Relaxed structures from a DFT study of randomly placed interstitial C atoms in Ti (P63/mmc); 6.2 per 100 lattice sites

They can include metastable forms, forms that only their symmetry keeps from distorting, and reference structures, such as a clean host or a free molecule. Many lattices were held, and may come from another functional. Learned potentials proposed many of the starting structures, and made any amorphous part.

A periodic cell (12 C and 192 Ti atoms), relaxed in PBEsol with the lattice free:
204
Lattice="11.6545 -0.0029 9.3137 -5.8282 -10.1076 9.3181 5.8304 -10.1056 -9.3143" pbc="T T T"
Ti 5.804 -11.786 -5.814
Ti 4.363 -9.262 -5.809
Ti 7.273 -9.245 -5.825
Ti 2.912 -13.474 -3.483
Ti 5.81 -13.474 -3.508
Ti 4.348 -10.943 -3.502
Ti 7.278 -10.929 -3.508
Ti 10.212 -10.943 -3.487
Ti 5.822 -8.452 -3.511
Ti 8.727 -8.454 -3.504
Ti 2.91 -8.433 -3.498
Ti 4.342 -5.921 -3.518
Ti 4.36 -4.241 -1.273
Ti 2.915 -16.804 -1.211
Ti 1.459 -14.311 -1.176
Ti 4.35 -14.32 -1.205
Ti 7.268 -14.31 -1.242
Ti 2.904 -11.787 -1.181
Ti 5.827 -11.776 -1.23
Ti 8.731 -11.771 -1.228
Ti 11.639 -11.773 -1.162
Ti 1.458 -9.272 -1.177
Ti 4.357 -9.269 -1.183
Ti 7.274 -9.249 -1.196
Ti 2.878 -6.773 -1.203
Ti 5.787 -6.77 -1.249
Ti 8.754 -6.782 -1.224
Ti 1.447 -4.244 -1.23
Ti 10.175 -9.282 -1.144
Ti 13.11 -9.286 -1.115
C 7.286 -12.633 -0.018
C 5.77 -5.099 -0.007
C 8.803 -5.11 0.01
C 1.441 -2.576 0.009
Ti 2.876 -13.461 1.146
Ti -0.031 -18.504 1.214
Ti 2.908 -18.495 1.21
Ti 1.451 -15.978 1.168
Ti 4.339 -15.986 1.151
Ti 7.271 -16.01 1.165
Ti 0.01 -13.478 1.168
Ti 5.811 -13.456 1.189
Ti 8.744 -13.455 1.218
Ti 11.679 -13.466 1.241
Ti 7.292 -10.95 1.206
Ti 13.115 -10.952 1.206
Ti 1.449 -10.943 1.15
Ti 4.333 -10.941 1.169
Ti 10.225 -10.94 1.204
Ti 16 -10.929 1.214
Ti 5.819 -8.471 1.193
Ti 8.744 -8.466 1.212
Ti 0.002 -8.422 1.16
Ti 2.903 -8.431 1.154
Ti 11.656 -8.442 1.207
Ti 14.566 -8.423 1.183
Ti 1.438 -5.933 1.188
Ti 4.333 -5.933 1.23
Ti 7.279 -5.895 1.216
Ti -0.023 -3.384 1.237
Ti 5.842 -3.386 1.193
Ti 1.469 -0.847 1.185
Ti 10.227 -5.942 1.262
Ti 2.89 -3.378 1.258
Ti 8.733 -16.847 3.444
Ti 4.336 -14.281 3.428
Ti 7.278 -14.288 3.435
Ti 5.817 -11.735 3.44
Ti 1.439 -9.266 3.447
Ti 4.338 -19.376 3.474
Ti 0.008 -16.839 3.486
Ti 2.878 -16.838 3.471
Ti 5.828 -16.804 3.459
Ti -1.433 -14.331 3.486
Ti 1.455 -14.318 3.485
Ti 10.215 -14.314 3.513
Ti 13.123 -14.312 3.513
Ti 0.005 -11.797 3.464
Ti 2.893 -11.78 3.459
Ti 8.773 -11.767 3.492
Ti 11.66 -11.775 3.517
Ti 14.567 -11.801 3.508
Ti -1.455 -9.263 3.479
Ti 4.357 -9.263 3.472
Ti 7.301 -9.256 3.499
Ti 10.21 -9.266 3.511
Ti 13.12 -9.272 3.499
Ti 5.824 -6.761 3.501
Ti 8.77 -6.768 3.515
Ti 11.689 -6.763 3.52
Ti 14.581 -6.755 3.483
Ti -0.02 -6.745 3.486
Ti 2.866 -6.74 3.491
Ti 10.201 -4.252 3.526
Ti -1.481 -4.232 3.511
Ti 1.438 -4.235 3.494
Ti 4.377 -4.211 3.507
Ti 7.276 -4.212 3.542
Ti 2.91 -1.675 3.524
Ti 5.803 -1.697 3.501
C 7.262 -17.687 4.677
C 5.796 -15.106 4.65
Ti 1.439 -16.025 5.795
Ti 13.105 -15.994 5.836
Ti -2.929 -13.474 5.785
Ti -0.008 -13.48 5.761
Ti 11.664 -13.468 5.835
Ti 2.874 -13.435 5.812
Ti 13.113 -10.952 5.823
Ti -1.468 -10.933 5.777
Ti 1.449 -10.914 5.782
Ti 4.375 -10.947 5.768
Ti 7.302 -10.942 5.815
Ti 10.223 -10.94 5.826
Ti -2.914 -8.39 5.806
Ti 0.008 -8.401 5.785
Ti 2.914 -8.43 5.753
Ti 5.831 -8.446 5.779
Ti 8.756 -8.436 5.834
Ti 11.662 -8.432 5.833
Ti -1.456 -5.895 5.816
Ti 1.425 -5.898 5.785
Ti 4.375 -5.894 5.76
Ti 7.334 -5.908 5.8
Ti 10.219 -5.916 5.836
Ti 13.113 -5.928 5.814
Ti 2.904 -3.363 5.803
Ti 5.825 -3.353 5.83
Ti 11.653 -3.399 5.827
Ti 8.718 -18.552 5.881
Ti 5.816 -18.543 5.928
Ti 4.355 -15.99 5.874
Ti 7.246 -15.991 5.854
Ti 10.237 -15.977 5.866
Ti 8.8 -13.462 5.852
Ti 5.825 -13.425 5.857
Ti 8.776 -3.396 5.859
Ti 7.301 -0.877 5.909
C 4.366 -7.58 6.963
Ti 0.022 -11.782 8.033
Ti 4.386 -14.33 8.075
Ti 7.312 -14.308 8.124
Ti 10.236 -14.328 8.142
Ti -2.934 -11.785 8.132
Ti 2.92 -11.756 8.065
Ti 5.839 -11.764 8.116
Ti 8.752 -11.789 8.107
Ti 11.666 -11.793 8.142
Ti -4.369 -9.258 8.082
Ti 10.216 -9.268 8.148
Ti -1.448 -9.237 8.063
Ti 1.427 -9.233 8.128
Ti 5.862 -6.752 8.147
Ti 8.782 -6.755 8.123
Ti 11.654 -6.756 8.147
Ti -0.017 -6.731 8.128
Ti 4.384 -4.191 8.097
Ti 7.285 -4.213 8.103
Ti 10.187 -4.247 8.133
Ti 11.658 -1.721 8.099
Ti 10.213 -19.368 8.187
Ti 5.862 -16.878 8.165
Ti 8.771 -16.839 8.189
Ti 11.664 -16.841 8.167
Ti 1.468 -14.345 8.175
Ti 4.376 -9.262 8.184
Ti 7.33 -9.271 8.15
Ti 2.89 -6.751 8.161
Ti 8.743 -1.703 8.176
C 1.463 -12.588 9.301
C 7.294 -12.625 9.331
C -2.893 -10.064 9.306
C 5.828 -5.035 9.33
Ti 7.3 -16.039 10.518
Ti 10.201 -16.007 10.503
Ti 2.892 -13.508 10.525
Ti 8.752 -13.474 10.545
Ti -1.467 -10.925 10.549
Ti 1.459 -10.928 10.535
Ti 4.401 -10.949 10.537
Ti 7.309 -10.942 10.546
Ti 10.224 -10.936 10.501
Ti 0.008 -8.395 10.479
Ti 2.917 -8.422 10.467
Ti 5.867 -8.436 10.515
Ti 8.759 -8.409 10.492
Ti 4.388 -5.902 10.537
Ti 7.301 -5.879 10.536
Ti 10.2 -5.909 10.499
Ti 8.751 -3.368 10.531
Ti 5.854 -13.476 10.563
Ti 7.301 -14.363 12.818
Ti 2.942 -11.818 12.783
Ti 5.868 -11.814 12.805
Ti 8.769 -11.79 12.811
Ti 1.482 -9.265 12.799
Ti 4.391 -9.282 12.767
Ti 7.302 -9.247 12.822
Ti 5.84 -6.747 12.827
Ti 8.748 -6.743 12.815
C 2.934 -10.139 13.996
Ti 7.288 -10.944 15.119
Ti 4.384 -10.957 15.216
Ti 5.829 -8.386 15.165

A periodic cell (12 C and 192 Ti atoms), relaxed in PBEsol with the lattice free:
204
Lattice="-8.7368 10.0929 -4.661 -2.9074 5.0488 13.9789 11.6585 10.1031 0.0043" pbc="T T T"
Ti -7.287 9.244 -3.502
Ti -5.849 11.758 -3.493
Ti -2.951 11.811 -3.497
Ti -4.358 14.336 -3.474
Ti 2.947 16.834 -3.471
Ti 1.47 19.339 -3.498
Ti -1.444 14.319 -3.422
Ti 0.012 16.839 -3.434
C 0.012 10.115 -2.315
Ti -4.386 5.891 -1.188
Ti -1.413 5.897 -1.159
Ti -5.835 8.418 -1.183
Ti -7.264 10.907 -1.176
Ti -4.372 10.964 -1.178
Ti -5.805 13.442 -1.203
Ti 5.774 13.442 -1.151
Ti -1.465 16 -1.157
Ti 1.48 16.003 -1.156
Ti 4.355 15.961 -1.158
Ti -0.005 18.531 -1.161
Ti 2.919 18.496 -1.172
Ti 1.482 5.878 -1.145
Ti -2.924 8.446 -1.138
Ti 0.025 8.43 -1.113
Ti 2.935 8.405 -1.128
Ti 4.35 10.921 -1.132
Ti 7.267 10.924 -1.143
Ti -1.449 10.976 -1.112
Ti 1.465 10.961 -1.093
Ti 8.763 13.422 -1.139
Ti -2.921 13.471 -1.144
Ti 0.015 13.501 -1.123
Ti 2.932 13.459 -1.146
Ti -1.436 4.169 1.083
Ti -2.943 6.709 1.123
Ti 0.05 6.757 1.138
Ti -7.307 9.247 1.118
Ti -4.403 9.28 1.08
Ti -1.429 9.275 1.137
Ti -8.753 11.726 1.128
Ti 8.75 11.72 1.146
Ti -5.829 11.782 1.132
Ti -4.377 14.293 1.141
Ti 7.282 14.277 1.076
Ti -2.9 16.848 1.145
Ti 0.031 16.829 1.144
Ti 5.818 16.84 1.092
Ti 1.469 19.31 1.13
Ti 0.005 1.649 1.151
Ti 1.457 4.215 1.166
Ti 2.928 6.741 1.164
Ti 5.809 6.756 1.202
Ti 1.505 9.27 1.169
Ti 4.382 9.268 1.174
Ti 7.283 9.252 1.172
Ti -2.929 11.771 1.15
Ti 0.006 11.795 1.18
Ti 2.94 11.807 1.191
Ti 5.828 11.771 1.182
Ti -7.256 14.325 1.187
Ti -1.445 14.302 1.164
Ti 1.48 14.312 1.167
Ti 4.372 14.302 1.18
Ti 2.925 16.817 1.174
Ti -1.449 19.336 1.163
C -2.902 4.983 2.296
C -4.396 7.61 2.314
C 1.458 22.689 2.348
Ti 0.044 3.33 3.446
Ti -2.892 13.461 3.42
Ti -4.332 15.995 3.424
Ti -1.429 16.004 3.424
Ti -2.902 18.531 3.448
Ti -4.353 5.889 3.495
Ti -1.448 5.918 3.467
Ti 1.479 5.881 3.453
Ti 4.371 5.899 3.505
Ti -5.86 8.403 3.547
Ti 2.929 8.412 3.492
Ti 5.832 8.427 3.49
Ti -2.925 8.459 3.529
Ti 0.041 8.472 3.456
Ti -7.275 10.917 3.504
Ti 4.361 10.942 3.504
Ti 7.259 10.909 3.493
Ti 10.199 10.907 3.499
Ti -4.378 10.967 3.49
Ti -1.423 10.956 3.474
Ti 1.476 10.96 3.491
Ti -8.745 13.442 3.55
Ti -5.83 13.442 3.464
Ti 5.788 13.433 3.521
Ti 8.689 13.422 3.529
Ti 0.038 13.456 3.464
Ti 2.916 13.473 3.498
Ti 1.465 15.985 3.486
Ti 4.348 15.96 3.526
Ti 0.022 18.502 3.476
Ti 2.901 18.499 3.482
Ti 1.463 21.005 3.551
C -0.003 5.022 4.642
C -2.874 15.142 4.636
Ti -1.496 4.192 5.824
Ti -2.955 6.778 5.816
Ti 0.039 6.753 5.808
Ti 2.942 6.761 5.831
Ti -4.398 9.264 5.751
Ti -1.435 9.267 5.791
Ti 1.501 9.3 5.786
Ti 4.379 9.266 5.807
Ti 8.736 11.735 5.797
Ti -8.759 11.777 5.82
Ti -5.834 11.783 5.773
Ti -2.904 11.761 5.779
Ti 0.025 11.79 5.816
Ti 2.921 11.787 5.814
Ti 5.833 11.763 5.827
Ti -7.317 14.293 5.792
Ti -4.397 14.326 5.793
Ti 1.475 14.291 5.819
Ti 4.359 14.261 5.83
Ti 7.219 14.28 5.815
Ti 0.026 16.847 5.839
Ti 2.898 16.815 5.822
Ti 5.793 16.794 5.825
Ti -5.808 16.862 5.801
Ti -1.426 19.346 5.808
Ti 1.447 19.344 5.829
Ti 4.319 19.349 5.803
Ti -4.337 19.392 5.778
Ti 0.007 21.872 5.829
Ti -10.206 14.295 5.857
Ti -1.407 14.332 5.858
Ti -2.899 16.82 5.855
C -1.446 7.568 7
C -4.358 12.631 6.98
Ti -5.846 8.416 8.142
Ti 2.935 8.447 8.135
Ti -7.294 10.918 8.108
Ti 1.485 10.966 8.142
Ti 4.376 10.96 8.139
Ti 1.446 15.957 8.12
Ti 4.363 15.95 8.106
Ti -2.892 18.55 8.091
Ti 0.025 18.517 8.131
Ti 2.907 18.482 8.098
Ti -1.442 21.055 8.115
Ti -1.463 5.896 8.239
Ti 1.504 5.893 8.19
Ti -2.887 8.411 8.207
Ti 0.014 8.444 8.196
Ti -4.305 10.941 8.167
Ti 7.263 10.921 8.185
Ti -1.382 10.97 8.215
Ti 8.728 13.434 8.223
Ti -8.738 13.455 8.169
Ti -5.825 13.484 8.179
Ti -2.886 13.47 8.195
Ti 0.052 13.456 8.161
Ti 2.919 13.456 8.16
Ti 5.823 13.453 8.169
Ti 7.29 15.94 8.164
Ti -7.267 15.983 8.201
Ti -4.341 16.013 8.218
Ti -1.407 16.021 8.159
Ti -5.804 18.534 8.186
Ti 1.47 21.043 8.156
Ti 0.023 23.55 8.167
C -5.812 10.127 9.339
C 4.357 17.619 9.329
C -2.907 20.21 9.328
Ti -2.937 6.716 10.503
Ti 0.001 6.747 10.468
Ti -1.463 9.278 10.481
Ti 1.473 9.286 10.452
Ti -8.771 11.794 10.506
Ti -2.853 11.785 10.504
Ti 0.033 11.8 10.496
Ti 2.911 11.798 10.475
Ti 5.831 11.803 10.488
Ti -7.299 14.308 10.5
Ti -4.364 14.328 10.456
Ti -1.424 14.33 10.453
Ti 1.462 14.31 10.496
Ti 4.363 14.268 10.521
Ti 7.284 14.299 10.508
Ti -2.882 16.853 10.475
Ti 0.045 16.852 10.48
Ti 4.386 19.328 10.514
Ti -1.43 19.375 10.535
Ti 1.451 19.372 10.514
Ti -4.367 9.261 10.57
Ti -5.816 11.806 10.563
Ti 2.902 16.799 10.558
Ti 5.822 16.79 10.561
C 1.467 7.591 11.663
Ti -1.463 5.866 12.849
Ti -2.855 8.38 12.819
Ti 1.472 10.979 12.85
Ti 4.382 10.982 12.772
Ti 2.904 13.472 12.819
Ti 5.843 13.502 12.805
Ti 7.325 15.971 12.841
Ti 0.027 8.427 12.89

A periodic cell (12 C and 192 Ti atoms), relaxed in PBEsol with the lattice free:
204
Lattice="1.4562 -2.5221 13.9733 -13.1378 -7.5751 0.0017 7.2944 -12.6163 -4.66" pbc="T T T"
C 2.904 -15.137 -4.651
Ti -5.825 -18.499 -3.552
Ti -2.912 -18.509 -3.504
Ti -4.348 -15.968 -3.533
Ti -1.467 -15.991 -3.497
Ti -0.034 -13.459 -3.477
Ti 5.858 -13.48 -3.488
Ti 4.379 -10.929 -3.534
Ti 1.438 -15.985 -3.446
Ti 2.904 -13.465 -3.433
C -7.278 -17.655 -2.343
Ti -4.331 -19.347 -1.157
Ti -2.923 -16.813 -1.165
Ti -0.025 -16.834 -1.151
Ti -4.396 -14.297 -1.187
Ti -1.469 -14.325 -1.174
Ti 1.428 -14.314 -1.182
Ti 4.384 -14.31 -1.165
Ti -5.866 -11.792 -1.166
Ti -2.936 -11.784 -1.182
Ti -0.009 -11.779 -1.178
Ti -7.34 -9.283 -1.158
Ti -4.424 -9.303 -1.196
Ti -1.46 -9.262 -1.217
Ti 1.484 -9.242 -1.22
Ti 0.005 -6.755 -1.173
Ti -2.967 -6.739 -1.198
Ti 2.959 -6.715 -1.195
Ti 1.464 -4.168 -1.162
Ti -5.826 -16.792 -1.135
Ti -7.292 -14.27 -1.14
Ti -8.75 -11.785 -1.149
Ti 2.886 -11.78 -1.138
Ti 5.854 -11.767 -1.148
Ti 4.406 -9.227 -1.148
C -1.499 -7.57 0.009
C 1.509 -7.564 0.018
Ti -5.802 -18.503 1.101
Ti -2.884 -18.492 1.138
Ti -1.458 -16.014 1.14
Ti -2.93 -13.481 1.104
Ti -0.009 -13.469 1.112
Ti 2.891 -13.479 1.107
Ti 5.843 -13.449 1.149
Ti -4.424 -10.974 1.118
Ti -1.469 -10.967 1.136
Ti 1.436 -10.945 1.13
Ti 4.355 -10.936 1.107
Ti -5.851 -8.424 1.125
Ti -7.339 -5.88 1.145
Ti -7.282 -15.97 1.172
Ti -4.364 -15.973 1.168
Ti 1.443 -15.995 1.164
Ti -5.834 -13.475 1.161
Ti -8.72 -13.448 1.209
Ti -10.21 -10.924 1.178
Ti -7.312 -10.944 1.166
Ti -2.947 -8.465 1.193
Ti -11.673 -8.414 1.153
Ti -8.758 -8.409 1.172
Ti 0.003 -8.381 1.207
Ti 2.947 -8.406 1.249
Ti -4.432 -5.883 1.162
Ti -1.449 -5.882 1.232
Ti -2.925 -3.37 1.213
Ti 0.006 -3.351 1.169
Ti 1.484 -5.879 1.254
C -5.783 -20.192 2.323
C -1.476 -12.647 2.331
C 4.335 -12.626 2.327
C -4.402 -7.565 2.357
Ti -1.447 -19.339 3.505
Ti -5.834 -16.785 3.528
Ti -2.916 -16.83 3.506
Ti -0.009 -16.836 3.502
Ti 2.898 -16.829 3.487
Ti -7.289 -14.297 3.499
Ti -4.41 -14.313 3.525
Ti -1.48 -14.323 3.543
Ti 1.429 -14.342 3.528
Ti 4.358 -14.321 3.54
Ti 7.328 -14.309 3.543
Ti -8.762 -11.771 3.488
Ti -5.864 -11.789 3.492
Ti -2.936 -11.779 3.527
Ti -0.014 -11.79 3.532
Ti 2.888 -11.777 3.541
Ti 5.85 -11.803 3.504
Ti -7.322 -9.265 3.513
Ti -4.407 -9.258 3.549
Ti 1.479 -9.255 3.514
Ti -10.188 -9.247 3.463
Ti 4.407 -9.209 3.528
Ti -8.756 -6.722 3.503
Ti 0.011 -6.712 3.529
Ti 2.944 -6.721 3.519
Ti -4.384 -4.176 3.532
Ti -1.431 -4.181 3.504
Ti 1.469 -4.156 3.492
Ti 0.022 -1.692 3.476
Ti -4.345 -19.346 3.556
Ti -1.445 -9.257 3.57
Ti -5.863 -6.72 3.551
Ti -2.926 -6.714 3.555
Ti -11.648 -8.425 5.748
Ti -4.362 -21.028 5.821
Ti -5.812 -18.479 5.809
Ti -2.896 -18.498 5.831
Ti -0.004 -18.503 5.827
Ti -7.284 -15.972 5.815
Ti -4.368 -15.993 5.826
Ti -1.464 -16.013 5.828
Ti 1.43 -15.996 5.812
Ti 4.371 -16.031 5.794
Ti -8.726 -13.46 5.811
Ti -5.839 -13.461 5.822
Ti -2.944 -13.496 5.817
Ti -0.017 -13.481 5.824
Ti 2.894 -13.475 5.795
Ti 5.832 -13.487 5.808
Ti -4.42 -10.961 5.831
Ti -1.469 -10.955 5.833
Ti -10.203 -10.921 5.804
Ti -7.283 -10.923 5.806
Ti 1.419 -10.928 5.806
Ti 4.36 -10.926 5.789
Ti -8.747 -8.404 5.814
Ti -5.881 -8.409 5.821
Ti -2.921 -8.4 5.835
Ti 0.02 -8.409 5.806
Ti 2.925 -8.419 5.814
Ti -7.311 -5.882 5.84
Ti -4.398 -5.883 5.84
Ti -1.466 -5.867 5.829
Ti 1.466 -5.858 5.796
Ti -2.917 -3.414 5.805
Ti -0.017 -3.389 5.786
C 4.364 -12.617 6.984
Ti -4.358 -19.325 8.146
Ti -5.834 -16.798 8.145
Ti -2.925 -16.813 8.148
Ti 2.903 -16.823 8.101
Ti -7.271 -14.31 8.122
Ti -1.476 -14.311 8.145
Ti -8.745 -11.751 8.077
Ti -5.868 -11.789 8.124
Ti -2.948 -11.794 8.098
Ti 0.001 -11.808 8.122
Ti -4.397 -9.255 8.091
Ti -1.479 -9.267 8.083
Ti 1.455 -9.277 8.085
Ti -10.172 -9.226 8.148
Ti -7.303 -9.245 8.146
Ti 4.416 -9.23 8.143
Ti -2.929 -6.697 8.127
Ti -0.006 -6.734 8.067
Ti 2.895 -6.71 8.116
Ti -1.456 -4.21 8.139
Ti 1.47 -4.185 8.08
Ti -1.454 -19.345 8.154
Ti -0.019 -16.825 8.153
Ti -4.398 -14.31 8.15
Ti 1.411 -14.316 8.18
Ti 4.353 -14.3 8.18
Ti 7.334 -14.308 8.177
Ti 2.906 -11.779 8.193
Ti 5.836 -11.76 8.171
Ti -5.852 -6.729 8.152
C -10.186 -12.577 9.309
C -2.94 -10.106 9.3
C 1.433 -7.6 9.304
Ti -5.827 -18.485 10.43
Ti -7.268 -15.964 10.472
Ti -4.382 -15.98 10.471
Ti -1.464 -15.992 10.461
Ti -5.844 -13.465 10.492
Ti -2.936 -13.509 10.486
Ti -0.018 -13.485 10.465
Ti 2.882 -13.481 10.463
Ti -8.741 -13.444 10.542
Ti -1.494 -10.966 10.513
Ti 1.432 -10.976 10.491
Ti -10.208 -10.912 10.546
Ti -7.294 -10.919 10.514
Ti -4.402 -10.941 10.52
Ti 4.371 -10.913 10.453
Ti -8.755 -8.395 10.49
Ti -5.872 -8.4 10.495
Ti -2.961 -8.417 10.498
Ti -0.02 -8.41 10.539
Ti 2.918 -8.407 10.529
Ti -4.404 -5.899 10.476
Ti -1.489 -5.876 10.496
Ti 1.486 -5.891 10.489
Ti -0.016 -3.375 10.503
Ti -8.757 -11.765 12.815
Ti -7.313 -9.255 12.808
Ti -10.194 -9.231 12.819
Ti -4.434 -9.246 12.798
Ti -5.864 -6.735 12.788
Ti -2.933 -6.712 12.759
Ti -0.002 -6.692 12.779
Ti -1.467 -4.195 12.778
Ti 1.459 -4.184 12.818
